Relaxed surfaces of Cu2MgSiS4 (I-42m)

Miller indices refer to the conventional cell with roughly a = 5.4 Å, c = 10.2 Å. A slab's termination, or an adsorbate's site, needn't be the most stable one. Unless it was free, the lattice is the bulk crystal's, which may come from another functional.

A (001) slab (6 Cu, 3 Mg, 12 S and 3 Si atoms), relaxed in r2SCAN+rVV10:
24
Lattice="5.3782 0 0 0 5.3782 0 0 0 29.58" pbc="T T F"
Cu 0 2.689 8.145
S 1.334 1.061 8.361
S 4.044 4.317 8.361
Si 0 0 9.677
Mg 2.689 2.689 9.689
S 4.182 1.216 10.988
S 1.197 4.162 10.988
Cu 2.689 0 12.231
Cu 0 2.689 12.255
S 1.481 1.475 13.506
S 3.897 3.903 13.506
Mg 0 0 14.79
Si 2.689 2.689 14.79
S 3.897 1.475 16.075
S 1.481 3.903 16.075
Cu 2.689 0 17.349
Cu 0 2.689 17.325
S 1.197 1.216 18.593
S 4.182 4.162 18.593
Si 0 0 19.903
Mg 2.689 2.689 19.891
S 4.044 1.061 21.219
S 1.334 4.317 21.219
Cu 0 2.689 21.435

A (001) slab (6 Cu, 3 Mg, 12 S and 3 Si atoms), relaxed in r2SCAN+rVV10 with the first 8 atoms held:
24
Lattice="5.3782 0 0 0 5.3782 0 0 0 28.3205" pbc="T T F"
Cu 2.689 0 12.247
Cu 0 2.689 12.247
S 1.478 1.478 13.506
S 3.901 3.901 13.506
Mg 0 0 14.79
Si 2.689 2.689 14.79
S 3.901 1.478 16.074
S 1.478 3.901 16.074
Cu 2.689 0 7.463
Cu 0 2.689 7.463
S 1.215 1.215 8.312
S 4.163 4.163 8.312
Mg 2.689 2.689 9.642
Si 0 0 9.737
S 4.146 1.232 10.954
S 1.232 4.146 10.954
Cu 2.689 0 17.414
Cu 0 2.689 17.414
S 1.218 1.218 18.604
S 4.16 4.16 18.604
Si 0 0 19.987
Mg 2.689 2.689 20.036
S 4.19 1.188 21.2
S 1.188 4.19 21.2
